Relaxed structures from a DFT study of Cu on Ru's site at the I1 stacking fault on (0001) in Ru (P63/mmc)

They can include metastable forms and reference structures, such as a clean host or a free molecule. Learned potentials proposed many of the starting structures, and made any amorphous part.

A guest at one site (CuRu131), relaxed in r2SCAN:
132
Lattice="8.1128 -4.6839 0 0 9.3679 0 -1.3521 0.7807 23.4827" pbc="T T T"
Ru 6.769 -3.908 2.108
Ru 2.711 -1.565 2.106
Ru 5.417 -1.566 2.108
Ru 1.359 0.777 2.119
Ru 4.063 0.777 2.106
Ru 6.768 0.777 2.111
Ru 0.009 3.118 2.108
Ru 2.712 3.118 2.105
Ru 5.415 3.118 2.11
Ru 1.359 5.462 2.11
Ru 4.064 5.46 2.111
Ru 0.008 7.802 2.105
Ru 4.062 -2.345 4.248
Ru 2.711 -0.004 4.246
Ru 5.414 -0.004 4.248
Ru 1.359 2.339 4.247
Ru 6.767 2.338 4.248
Ru 0.007 4.68 4.247
Ru 2.711 4.68 4.248
Ru 5.416 4.68 4.247
Ru 0.006 9.363 4.247
Ru 6.767 -2.345 4.254
Ru 4.063 2.339 4.257
Ru 1.358 7.022 4.257
Ru 2.712 -1.561 6.38
Ru 5.416 -1.566 6.386
Ru 1.359 0.777 6.381
Ru 4.06 0.773 6.38
Ru 6.767 0.777 6.381
Ru 0.011 3.118 6.38
Ru 2.706 3.119 6.38
Ru 5.413 3.118 6.387
Ru 1.358 5.463 6.387
Ru 4.063 5.461 6.381
Ru 6.77 5.458 6.38
Ru 0.004 7.808 6.38
Ru 4.063 -2.345 8.484
Ru 6.771 -2.348 8.493
Ru 0.015 0.003 8.486
Ru 2.698 0.004 8.485
Ru 5.414 -0.004 8.484
Ru 1.357 2.327 8.486
Ru 4.055 2.337 8.493
Ru 6.763 2.338 8.484
Ru 0.006 4.682 8.482
Ru 2.709 4.683 8.484
Ru 5.413 4.68 8.482
Ru 1.356 7.029 8.493
Ru 5.409 -1.561 10.656
Cu 1.352 0.781 10.656
Ru 4.093 0.782 10.658
Ru 6.759 0.778 10.656
Ru 5.409 3.123 10.656
Ru -0.017 3.155 10.655
Ru 2.724 3.158 10.656
Ru 1.352 5.465 10.656
Ru 4.058 5.467 10.656
Ru 6.725 5.463 10.655
Ru -0.02 7.772 10.656
Ru 2.721 7.775 10.658
Ru 5.403 -3.118 12.829
Ru 1.347 -0.766 12.827
Ru 4.047 -0.775 12.819
Ru 6.754 -0.778 12.829
Ru 0.007 1.558 12.828
Ru 2.689 1.558 12.827
Ru 5.404 1.565 12.831
Ru 1.348 3.9 12.82
Ru 4.054 3.907 12.829
Ru 6.762 3.908 12.82
Ru -0.004 6.246 12.829
Ru 2.699 6.247 12.831
Ru 6.757 -3.896 14.933
Ru 5.401 -1.557 14.927
Ru 1.345 0.785 14.932
Ru 4.047 0.788 14.933
Ru 6.754 0.784 14.932
Ru -0.008 3.122 14.933
Ru 2.7 3.122 14.933
Ru 5.404 3.127 14.926
Ru 1.346 5.466 14.926
Ru 4.05 5.468 14.932
Ru -0.001 7.811 14.933
Ru 2.694 7.811 14.933
Ru 5.403 -3.119 17.065
Ru 4.05 -0.777 17.058
Ru 6.755 -0.778 17.065
Ru -0.007 1.565 17.066
Ru 2.699 1.566 17.066
Ru 5.401 1.565 17.066
Ru 1.346 3.907 17.056
Ru 4.05 3.907 17.065
Ru 6.754 3.907 17.056
Ru -0.006 6.249 17.065
Ru 2.697 6.25 17.066
Ru 1.345 8.59 17.066
Ru 6.755 -3.899 19.207
Ru 2.696 -1.556 19.205
Ru 5.4 -1.557 19.205
Ru 1.345 0.785 19.194
Ru 4.048 0.786 19.205
Ru 6.753 0.785 19.202
Ru -0.006 3.126 19.207
Ru 2.697 3.127 19.208
Ru 5.402 3.127 19.203
Ru 1.345 5.468 19.203
Ru 4.049 5.469 19.202
Ru -0.007 7.811 19.208
Ru 5.406 -3.122 21.332
Ru 1.35 -0.78 21.336
Ru 4.054 -0.779 21.332
Ru 6.759 -0.779 21.332
Ru -0.001 1.562 21.339
Ru 2.702 1.563 21.336
Ru 5.406 1.562 21.334
Ru 1.35 3.905 21.332
Ru 4.054 3.905 21.333
Ru 6.759 3.904 21.332
Ru -0.002 6.247 21.333
Ru 2.702 6.247 21.334
Ru 2.706 -1.563 23.464
Ru 5.411 -1.563 23.463
Ru -1.35 0.779 23.459
Ru 1.354 0.78 23.457
Ru 4.059 0.78 23.464
Ru 0.003 3.122 23.459
Ru 2.706 3.122 23.464
Ru 5.411 3.121 23.463
Ru -1.35 5.463 23.462
Ru 1.355 5.463 23.463
Ru 4.059 5.464 23.462
Ru 0.002 7.805 23.464

A guest at one site (CuRu131), relaxed in r2SCAN:
132
Lattice="8.1128 -4.6839 0 0 9.3679 0 -1.3521 0.7807 23.4827" pbc="T T T"
Ru 6.77 -3.908 2.119
Ru 2.711 -1.565 2.106
Ru 5.416 -1.566 2.108
Ru 1.359 0.776 2.108
Ru 4.063 0.777 2.119
Ru 6.768 0.777 2.108
Ru 0.006 3.119 2.108
Ru 2.712 3.119 2.108
Ru 5.416 3.118 2.106
Ru 1.361 5.459 2.119
Ru 4.063 5.461 2.107
Ru 0.007 7.803 2.107
Ru 4.062 -2.346 4.248
Ru 6.766 -2.343 4.244
Ru 0.008 -0.005 4.243
Ru 2.709 -0.006 4.245
Ru 4.064 2.341 4.245
Ru 6.767 2.339 4.248
Ru 0.004 4.68 4.244
Ru 2.713 4.68 4.243
Ru 5.413 -0.003 4.253
Ru 1.359 2.338 4.254
Ru 5.415 4.681 4.254
Ru 1.358 7.021 4.254
Ru 6.773 -3.903 6.382
Ru 2.712 -1.566 6.379
Ru 5.412 -1.565 6.38
Ru 1.356 0.79 6.361
Ru 4.055 0.781 6.383
Ru 6.765 0.779 6.38
Ru 0.017 3.113 6.358
Ru 2.699 3.114 6.361
Ru 5.416 3.118 6.379
Ru 1.358 5.454 6.382
Ru 4.063 5.464 6.38
Ru 0.004 7.801 6.38
Ru 4.061 -2.344 8.485
Ru 6.765 -2.348 8.485
Ru 2.711 -0.001 8.488
Ru 5.412 -0.002 8.484
Cu 1.357 2.339 8.525
Ru 4.061 2.337 8.488
Ru 6.764 2.339 8.485
Ru 0.007 4.683 8.485
Ru 2.706 4.685 8.484
Ru 5.414 4.682 8.485
Ru 1.357 7.022 8.485
Ru 0 9.366 8.484
Ru 6.77 -3.901 10.645
Ru 4.051 0.784 10.646
Ru 1.355 5.456 10.645
Ru 2.697 -1.555 10.659
Ru 5.417 -1.555 10.658
Ru 1.349 0.741 10.687
Ru 6.76 0.77 10.658
Ru -0.026 3.138 10.688
Ru 2.737 3.145 10.687
Ru 5.4 3.126 10.659
Ru 4.054 5.456 10.657
Ru 0.006 7.813 10.657
Ru 1.348 -0.774 12.811
Ru 4.056 -0.777 12.827
Ru 6.761 -0.781 12.81
Ru -0.004 1.563 12.824
Ru 2.7 1.564 12.823
Ru 5.405 1.56 12.827
Ru 1.348 3.906 12.824
Ru 4.049 3.903 12.811
Ru 6.753 3.907 12.828
Ru 2.697 6.25 12.828
Ru 5.403 6.243 12.827
Ru -0.001 6.251 12.827
Ru 6.756 -3.899 14.926
Ru 2.698 -1.557 14.933
Ru 5.404 -1.56 14.93
Ru 1.348 0.787 14.934
Ru 4.048 0.785 14.927
Ru 6.758 0.784 14.93
Ru -0.006 3.126 14.938
Ru 2.696 3.123 14.934
Ru 5.401 3.126 14.933
Ru 1.346 5.466 14.926
Ru 4.05 5.468 14.932
Ru -0.006 7.81 14.932
Ru 5.403 -3.12 17.07
Ru 1.345 -0.777 17.061
Ru 4.052 -0.776 17.066
Ru 6.756 -0.778 17.061
Ru -0.007 1.565 17.066
Ru 2.699 1.564 17.07
Ru 5.402 1.563 17.066
Ru 1.346 3.908 17.066
Ru 4.05 3.908 17.061
Ru 6.754 3.908 17.066
Ru -0.005 6.249 17.07
Ru 2.697 6.249 17.066
Ru 6.753 -3.9 19.201
Ru 2.697 -1.557 19.205
Ru 5.402 -1.557 19.204
Ru 1.344 0.785 19.206
Ru 4.049 0.785 19.201
Ru 6.754 0.785 19.204
Ru -0.007 3.127 19.213
Ru 2.697 3.127 19.206
Ru 5.401 3.127 19.205
Ru 1.345 5.469 19.201
Ru 4.049 5.469 19.205
Ru -0.007 7.811 19.205
Ru 5.407 -3.122 21.336
Ru 1.35 -0.779 21.331
Ru 4.054 -0.779 21.335
Ru 6.759 -0.78 21.327
Ru -0.003 1.561 21.33
Ru 2.703 1.562 21.336
Ru 5.406 1.562 21.335
Ru 1.351 3.906 21.33
Ru 4.054 3.904 21.331
Ru 6.758 3.906 21.335
Ru -0.001 6.246 21.336
Ru 2.701 6.247 21.335
Ru 2.706 -1.562 23.463
Ru 5.412 -1.563 23.458
Ru -1.35 0.781 23.457
Ru 1.353 0.781 23.46
Ru 4.057 0.781 23.463
Ru 0.003 3.121 23.473
Ru 2.705 3.121 23.46
Ru 5.411 3.121 23.463
Ru -1.349 5.462 23.458
Ru 1.353 5.463 23.457
Ru 4.06 5.464 23.463
Ru 0.002 7.804 23.463

A guest at one site (CuRu131), relaxed in r2SCAN:
132
Lattice="8.1128 -4.6839 0 0 9.3679 0 -1.3521 0.7807 23.4827" pbc="T T T"
Ru 2.715 -1.566 2.11
Ru 5.416 -1.566 2.113
Ru 1.359 0.777 2.116
Ru 4.065 0.774 2.11
Ru 6.768 0.776 2.108
Ru 0.009 3.122 2.11
Ru 2.71 3.121 2.108
Ru 5.414 3.117 2.114
Ru 1.36 5.462 2.114
Ru 4.064 5.46 2.108
Ru 6.766 5.458 2.11
Ru 0.005 7.802 2.108
Ru 4.065 -2.347 4.248
Ru 0.014 0.001 4.224
Ru 2.703 0.001 4.225
Ru 5.417 -0.005 4.248
Ru 1.358 2.329 4.224
Ru 6.764 2.336 4.248
Ru 0.006 4.683 4.248
Ru 2.711 4.684 4.248
Ru 5.412 4.679 4.248
Ru 6.769 -2.347 4.253
Ru 4.059 2.338 4.253
Ru 1.357 7.026 4.253
Ru 6.766 -3.905 6.38
Ru 5.413 -1.564 6.381
Cu 1.358 0.777 6.362
Ru 4.064 0.779 6.382
Ru 6.767 0.777 6.379
Ru 0.004 3.119 6.38
Ru 2.713 3.119 6.381
Ru 5.416 3.119 6.38
Ru 1.359 5.46 6.38
Ru 4.063 5.461 6.379
Ru 0.007 7.801 6.381
Ru 2.71 7.801 6.382
Ru 4.065 -2.346 8.487
Ru 6.765 -2.344 8.481
Ru 0.023 0.007 8.504
Ru 2.69 0.008 8.506
Ru 5.416 -0.006 8.487
Ru 1.357 2.318 8.504
Ru 4.061 2.34 8.48
Ru 6.763 2.337 8.486
Ru 0.005 4.685 8.486
Ru 2.709 4.684 8.486
Ru 5.411 4.679 8.486
Ru 1.356 7.023 8.48
Ru 2.718 -1.551 10.651
Ru 5.403 -1.558 10.652
Ru 1.354 0.78 10.659
Ru 4.054 0.764 10.651
Ru 6.762 0.781 10.657
Ru 0.015 3.134 10.654
Ru 2.691 3.13 10.654
Ru 5.416 3.129 10.651
Ru 6.758 5.446 10.654
Ru 1.351 5.455 10.651
Ru 4.057 5.463 10.657
Ru -0.013 7.815 10.654
Ru 5.405 -3.12 12.824
Ru 4.052 -0.778 12.825
Ru 6.756 -0.779 12.824
Ru -0.009 1.566 12.829
Ru 2.703 1.566 12.828
Ru 5.403 1.565 12.825
Ru 1.348 3.905 12.825
Ru 4.052 3.904 12.825
Ru 6.757 3.906 12.825
Ru -0.003 6.248 12.825
Ru 2.698 6.248 12.825
Ru 1.347 8.586 12.828
Ru 6.756 -3.898 14.933
Ru 2.697 -1.558 14.933
Ru 5.405 -1.559 14.934
Ru 1.345 0.785 14.928
Ru 4.05 0.785 14.933
Ru 6.754 0.785 14.933
Ru -0.007 3.124 14.933
Ru 2.699 3.126 14.936
Ru 5.401 3.125 14.934
Ru 1.346 5.47 14.934
Ru 4.05 5.468 14.933
Ru -0.006 7.81 14.936
Ru 5.402 -3.119 17.065
Ru 1.346 -0.776 17.066
Ru 4.05 -0.777 17.064
Ru 6.754 -0.777 17.065
Ru -0.004 1.564 17.074
Ru 2.697 1.565 17.066
Ru 5.403 1.564 17.066
Ru 1.345 3.908 17.064
Ru 4.05 3.907 17.066
Ru 6.753 3.907 17.064
Ru -0.007 6.249 17.066
Ru 2.699 6.248 17.066
Ru 6.754 -3.899 19.202
Ru 2.696 -1.557 19.205
Ru 5.401 -1.557 19.206
Ru 1.345 0.785 19.202
Ru 4.048 0.785 19.205
Ru 6.754 0.785 19.206
Ru -0.007 3.127 19.202
Ru 2.697 3.126 19.207
Ru 5.401 3.126 19.205
Ru 1.345 5.47 19.205
Ru 4.049 5.469 19.206
Ru -0.007 7.811 19.207
Ru 5.407 -3.122 21.331
Ru 1.35 -0.777 21.332
Ru 4.055 -0.78 21.335
Ru 6.76 -0.779 21.331
Ru -0.002 1.563 21.342
Ru 2.701 1.561 21.332
Ru 5.406 1.563 21.336
Ru 1.349 3.905 21.33
Ru 4.053 3.905 21.336
Ru 6.758 3.905 21.33
Ru -0.003 6.247 21.336
Ru 2.702 6.246 21.336
Ru 2.706 -1.562 23.462
Ru 5.412 -1.564 23.468
Ru -1.351 0.779 23.462
Ru 1.355 0.779 23.462
Ru 4.058 0.78 23.462
Ru 0.002 3.122 23.462
Ru 2.705 3.12 23.469
Ru 5.411 3.121 23.463
Ru -1.35 5.463 23.463
Ru 1.355 5.464 23.463
Ru 4.059 5.464 23.463
Ru 0.002 7.807 23.469

A guest at one site (CuRu131), relaxed in r2SCAN:
132
Lattice="8.1128 -4.6839 0 0 9.3679 0 -1.3521 0.7807 23.4827" pbc="T T T"
Ru 6.766 -3.905 2.107
Ru 5.416 -1.565 2.107
Cu 1.361 0.775 2.113
Ru 4.069 0.779 2.109
Ru 6.769 0.776 2.108
Ru 0.004 3.119 2.107
Ru 2.718 3.121 2.108
Ru 5.417 3.118 2.108
Ru 1.36 5.459 2.108
Ru 4.064 5.46 2.108
Ru 0.008 7.796 2.108
Ru 2.712 7.797 2.109
Ru 4.066 -2.347 4.248
Ru 6.771 -2.348 4.242
Ru 5.417 -0.006 4.248
Ru 4.059 2.336 4.242
Ru 6.766 2.337 4.247
Ru 0.007 4.682 4.248
Ru 2.711 4.682 4.247
Ru 5.414 4.678 4.248
Ru 1.358 7.026 4.242
Ru 0.014 0 4.266
Ru 2.704 0 4.268
Ru 1.359 2.329 4.266
Ru 2.712 -1.566 6.38
Ru 5.417 -1.566 6.374
Ru 1.357 0.778 6.375
Ru 4.064 0.776 6.38
Ru 6.767 0.777 6.379
Ru 0.007 3.12 6.38
Ru 2.71 3.119 6.381
Ru 5.414 3.118 6.373
Ru 1.359 5.462 6.373
Ru 4.063 5.461 6.379
Ru 6.767 5.46 6.38
Ru 0.006 7.803 6.381
Ru 4.061 -2.344 8.485
Ru 6.767 -2.345 8.479
Ru 2.709 -0.003 8.487
Ru 5.413 -0.003 8.485
Ru 1.357 2.341 8.488
Ru 4.061 2.339 8.479
Ru 6.766 2.339 8.485
Ru 0.005 4.681 8.486
Ru 2.709 4.681 8.485
Ru 5.413 4.681 8.486
Ru 1.357 7.023 8.479
Ru 0.004 9.364 8.488
Ru 1.353 0.78 10.645
Ru 2.704 -1.559 10.659
Ru 5.412 -1.563 10.657
Ru 4.054 0.78 10.659
Ru 6.761 0.781 10.653
Ru 0.001 3.125 10.659
Ru 2.703 3.122 10.663
Ru 5.408 3.124 10.654
Ru 1.351 5.464 10.654
Ru 4.056 5.464 10.653
Ru 6.759 5.462 10.659
Ru 0 7.808 10.663
Ru 5.403 -3.12 12.826
Ru 4.052 -0.778 12.825
Ru 6.756 -0.777 12.826
Ru -0.004 1.563 12.832
Ru 2.7 1.566 12.827
Ru 5.404 1.563 12.827
Ru 1.348 3.906 12.825
Ru 4.051 3.907 12.826
Ru 6.756 3.905 12.825
Ru -0.006 6.248 12.826
Ru 2.7 6.248 12.827
Ru 1.346 8.589 12.827
Ru 6.755 -3.899 14.93
Ru 2.697 -1.558 14.934
Ru 5.402 -1.558 14.935
Ru 1.345 0.785 14.929
Ru 4.05 0.785 14.934
Ru 6.754 0.785 14.934
Ru -0.006 3.126 14.93
Ru 2.697 3.126 14.935
Ru 5.401 3.125 14.933
Ru 1.346 5.469 14.933
Ru 4.05 5.469 14.934
Ru -0.006 7.811 14.935
Ru 5.403 -3.12 17.063
Ru 1.345 -0.775 17.063
Ru 4.051 -0.777 17.066
Ru 6.755 -0.777 17.063
Ru -0.006 1.565 17.077
Ru 2.696 1.565 17.063
Ru 5.402 1.565 17.068
Ru 1.345 3.907 17.061
Ru 4.048 3.907 17.067
Ru 6.754 3.907 17.061
Ru 2.698 6.249 17.068
Ru -0.007 6.25 17.067
Ru 6.752 -3.899 19.205
Ru 2.696 -1.557 19.205
Ru 5.401 -1.557 19.213
Ru 1.345 0.785 19.205
Ru 4.048 0.786 19.205
Ru 6.752 0.785 19.205
Ru -0.008 3.128 19.205
Ru 2.695 3.126 19.214
Ru 5.401 3.127 19.204
Ru 1.345 5.469 19.204
Ru 4.048 5.469 19.205
Ru -0.008 7.813 19.214
Ru 1.352 -0.779 21.334
Ru 4.054 -0.779 21.34
Ru 6.76 -0.777 21.333
Ru -0.003 1.563 21.339
Ru 2.703 1.561 21.334
Ru 5.406 1.563 21.335
Ru 1.349 3.906 21.332
Ru 4.052 3.904 21.34
Ru 6.756 3.905 21.332
Ru -0.003 6.248 21.34
Ru 2.702 6.246 21.335
Ru 5.405 6.244 21.333
Ru -1.341 0.784 23.443
Ru 1.345 0.785 23.443
Ru 0.003 3.111 23.443
Ru 2.708 -1.563 23.462
Ru 5.415 -1.565 23.466
Ru 4.06 0.778 23.462
Ru 2.702 3.119 23.467
Ru 5.409 3.12 23.462
Ru -1.35 5.466 23.461
Ru 1.355 5.466 23.462
Ru 4.056 5.462 23.461
Ru 0.002 7.81 23.467

A guest at one site (CuRu131), relaxed in r2SCAN:
132
Lattice="8.1128 -4.6839 0 0 9.3679 0 -1.3521 0.7807 23.4827" pbc="T T T"
Ru 6.778 -3.913 2.126
Ru 2.709 -1.564 2.102
Ru 5.414 -1.565 2.107
Ru 1.351 0.772 2.128
Ru 4.067 0.777 2.109
Ru 6.768 0.774 2.108
Ru 0.008 3.114 2.103
Ru 2.714 3.12 2.108
Ru 5.42 3.12 2.103
Ru 1.36 5.457 2.109
Ru 4.063 5.462 2.107
Ru 0.007 7.812 2.128
Ru 4.063 -2.346 4.243
Ru 6.764 -2.347 4.247
Ru 0.007 -0.004 4.24
Ru 2.713 -0.001 4.247
Ru 5.415 -0.004 4.247
Ru 1.362 2.338 4.249
Ru 4.064 2.339 4.241
Ru 6.769 2.336 4.249
Ru 0.007 4.679 4.241
Ru 2.71 4.681 4.247
Ru 5.415 4.683 4.247
Ru 1.357 7.019 4.247
Ru 6.767 -3.907 6.38
Ru 2.711 -1.565 6.373
Ru 5.416 -1.565 6.379
Ru 1.359 0.777 6.38
Ru 4.063 0.776 6.379
Ru 6.766 0.777 6.38
Ru 0.007 3.118 6.372
Ru 2.71 3.12 6.38
Ru 5.416 3.119 6.372
Ru 1.36 5.461 6.379
Ru 4.063 5.46 6.379
Ru 0.007 7.802 6.38
Ru 4.06 -2.344 8.486
Ru 6.766 -2.347 8.487
Ru 0.005 -0.003 8.478
Ru 2.709 -0.001 8.488
Ru 5.413 -0.003 8.485
Ru 1.357 2.339 8.489
Ru 4.063 2.34 8.485
Ru 6.766 2.339 8.489
Ru 0.005 4.68 8.485
Ru 2.709 4.681 8.485
Ru 5.415 4.682 8.487
Ru 1.355 7.023 8.488
Ru 6.758 -3.902 10.67
Ru 2.708 -1.563 10.654
Ru 5.407 -1.565 10.655
Ru 1.354 0.786 10.659
Ru 4.054 0.781 10.656
Ru 6.762 0.786 10.655
Ru 0.003 3.121 10.655
Ru 2.7 3.119 10.655
Ru 5.412 3.12 10.655
Ru 1.351 5.466 10.656
Ru 4.059 5.468 10.655
Ru -0.004 7.802 10.659
Ru 5.405 -3.121 12.823
Ru 1.348 -0.778 12.827
Ru 4.052 -0.778 12.828
Ru 6.756 -0.777 12.828
Ru -0.004 1.565 12.824
Ru 2.699 1.564 12.827
Ru 5.403 1.563 12.828
Ru 1.348 3.907 12.828
Ru 4.051 3.905 12.828
Ru 6.756 3.905 12.824
Ru -0.005 6.248 12.827
Ru 2.7 6.248 12.828
Ru 6.754 -3.9 14.942
Ru 2.696 -1.557 14.934
Ru 5.403 -1.558 14.929
Ru 1.344 0.784 14.931
Ru 4.05 0.784 14.935
Ru 6.754 0.783 14.935
Ru -0.007 3.126 14.93
Ru 2.699 3.127 14.935
Ru 5.402 3.127 14.93
Ru 1.346 5.468 14.935
Ru 4.051 5.468 14.929
Ru -0.007 7.812 14.931
Ru 5.401 -3.118 17.065
Ru 1.345 -0.776 17.074
Ru 4.051 -0.777 17.066
Ru 6.754 -0.779 17.074
Ru -0.005 1.566 17.065
Ru 2.697 1.565 17.066
Ru 5.401 1.565 17.066
Ru 1.345 3.907 17.066
Ru 4.052 3.908 17.074
Ru 6.754 3.905 17.065
Ru -0.007 6.25 17.066
Ru 2.698 6.248 17.066
Ru 6.754 -3.899 19.21
Ru 2.695 -1.556 19.21
Ru 5.399 -1.557 19.205
Ru 1.345 0.787 19.205
Ru 4.049 0.785 19.205
Ru 6.753 0.783 19.211
Ru -0.005 3.127 19.205
Ru 2.698 3.128 19.211
Ru 5.402 3.125 19.205
Ru 1.344 5.469 19.205
Ru 4.048 5.471 19.205
Ru -0.009 7.809 19.205
Ru 5.415 -3.126 21.313
Ru 1.345 -0.777 21.34
Ru 4.051 -0.777 21.334
Ru 6.759 -0.783 21.339
Ru -0.012 1.558 21.314
Ru 2.704 1.564 21.333
Ru 5.405 1.56 21.333
Ru 1.352 3.907 21.333
Ru 4.058 3.906 21.339
Ru 6.757 3.915 21.314
Ru -0.002 6.244 21.333
Ru 2.698 6.249 21.334
Ru 2.707 -1.563 23.462
Ru 5.411 -1.558 23.46
Cu -1.35 0.78 23.462
Ru 1.357 0.778 23.462
Ru 4.058 0.78 23.462
Ru 0.001 3.126 23.462
Ru 2.706 3.121 23.462
Ru 5.406 3.12 23.462
Ru -1.35 5.464 23.462
Ru 1.354 5.464 23.462
Ru 4.055 5.461 23.46
Ru 0.004 7.804 23.462
